Relaxed structures from a DFT study of the aqueous cleavage of the Si-H bond of Si(SiH3)(CH3)(OH)-H (a cluster model of silicon with carbon) by F⁻; 3 further explicit waters

They can include metastable forms and fragments. Learned potentials proposed many of the starting structures.

The reactants' complex (1 C, 1 F, 14 H, 4 O and 2 Si atoms, charge -1, singlet), relaxed in B3LYP-D4 in a continuum of water:
22
pbc="F F F"
C -0.838 1.18 -2.785
Si 0.188 0.297 -1.505
O -0.693 -1 -0.958
Si 0.734 1.744 0.275
H 1.463 -0.181 -2.118
F 0.363 -2.358 0.887
O -2.687 -0.23 0.927
O 2.888 -1.699 0.838
O -0.758 -1.033 2.819
H -1.777 1.552 -2.343
H -0.284 2.042 -3.193
H -1.088 0.503 -3.618
H -0.266 -1.578 -0.242
H 1.629 2.841 -0.194
H 1.442 1.034 1.377
H -0.481 2.376 0.857
H -2.094 -0.437 1.683
H -2.135 -0.475 0.155
H 2.91 -0.774 1.122
H 1.923 -1.944 0.865
H -0.156 -0.309 3.043
H -0.283 -1.553 2.11

The products' complex (1 C, 1 F, 14 H, 4 O and 2 Si atoms, charge -1, singlet), relaxed in B3LYP-D4 in a continuum of water:
22
pbc="F F F"
C 2.191 0.586 1.494
Si 1.045 -0.09 0.191
O -0.405 0.579 0.173
Si 0.933 -2.45 0.259
H -1.029 -0.705 -2.996
F 1.811 0.228 -1.246
O -2.547 -0.955 -0.178
O -1.147 2.142 -1.863
O -1.131 2.278 2.081
H 3.197 0.143 1.409
H 1.8 0.361 2.5
H 2.282 1.681 1.398
H -1.736 -0.381 -0.048
H 0.217 -3.008 -0.922
H 2.285 -3.079 0.292
H 0.208 -2.916 1.476
H -0.923 -1.456 -3.055
H -2.453 -1.295 -1.079
H -0.864 1.551 -1.109
H -2.101 1.997 -1.94
H -0.793 3.141 1.802
H -0.84 1.647 1.361

An intermediate (1 C, 1 F, 14 H, 4 O and 2 Si atoms, charge -1, singlet), relaxed in B3LYP-D4 in a continuum of water:
22
pbc="F F F"
C 2.39 -1.231 1.189
Si 0.904 -0.323 0.468
O 0.183 0.225 2.036
Si -0.92 -1.665 -0.193
H 1.03 1.11 0.088
F 1.514 -0.64 -1.318
O -1.795 2.303 -1.421
O -1.966 1.657 1.321
O 0.214 0.999 -2.931
H 3.164 -0.503 1.487
H 2.101 -1.788 2.095
H 2.841 -1.935 0.474
H -0.061 -0.492 2.641
H -0.472 -2.979 -0.744
H -1.738 -1.033 -1.27
H -1.878 -1.986 0.91
H -1.077 1.805 -1.87
H -1.777 2.024 -0.478
H -1.965 2.491 1.813
H -1.173 1.153 1.659
H 0.718 0.359 -2.367
H -0.236 0.449 -3.589

An intermediate (1 C, 1 F, 14 H, 4 O and 2 Si atoms, charge -1, singlet), relaxed in B3LYP-D4 in a continuum of water:
22
pbc="F F F"
C 0.35 -3.524 -0.152
Si 0.018 -1.712 0.014
O 0.671 -1.146 1.394
Si 0.608 -0.436 -1.876
H 0.408 1.116 1.964
F -1.623 -1.533 0.131
O -1.322 3.338 -0.489
O -2.037 1.277 1.304
O 1.31 2.858 0.42
H -0.167 -3.936 -1.033
H 1.431 -3.701 -0.274
H 0.007 -4.065 0.745
H 0.571 -0.127 1.638
H 0.242 -1.154 -3.127
H 2.076 -0.19 -1.9
H -0.086 0.878 -1.877
H -0.364 3.26 -0.288
H -1.71 2.627 0.067
H -2.208 0.415 0.89
H -1.083 1.214 1.606
H 0.991 2.128 1.036
H 1.915 2.414 -0.194

A reactant or product on its own (1 C, 8 H, 1 O and 2 Si atoms, singlet), relaxed in B3LYP-D4 in a continuum of water:
12
pbc="F F F"
C -1.123 0.175 1.415
Si -0.576 0.082 -0.359
O -1.131 -1.384 -0.948
Si 1.766 0.214 -0.574
H -0.683 -0.644 2.006
H -2.222 0.112 1.487
H -0.802 1.132 1.858
H -1.189 1.19 -1.148
H -0.926 -1.612 -1.867
H 2.182 0.013 -1.99
H 2.265 1.547 -0.134
H 2.438 -0.826 0.253

A reactant or product on its own (1 C, 1 F, 7 H, 1 O and 2 Si atoms, singlet), relaxed in B3LYP-D4 in a continuum of water:
12
pbc="F F F"
C 0.822 -1.639 -0.202
Si 0.386 0.133 -0.464
O -0.282 0.261 -1.968
F 1.785 0.99 -0.481
Si -0.964 1.135 1.181
H 1.466 -2.001 -1.02
H 1.358 -1.768 0.752
H -0.09 -2.256 -0.174
H -0.699 1.093 -2.241
H -1.271 2.542 0.811
H -0.269 1.125 2.495
H -2.241 0.385 1.311
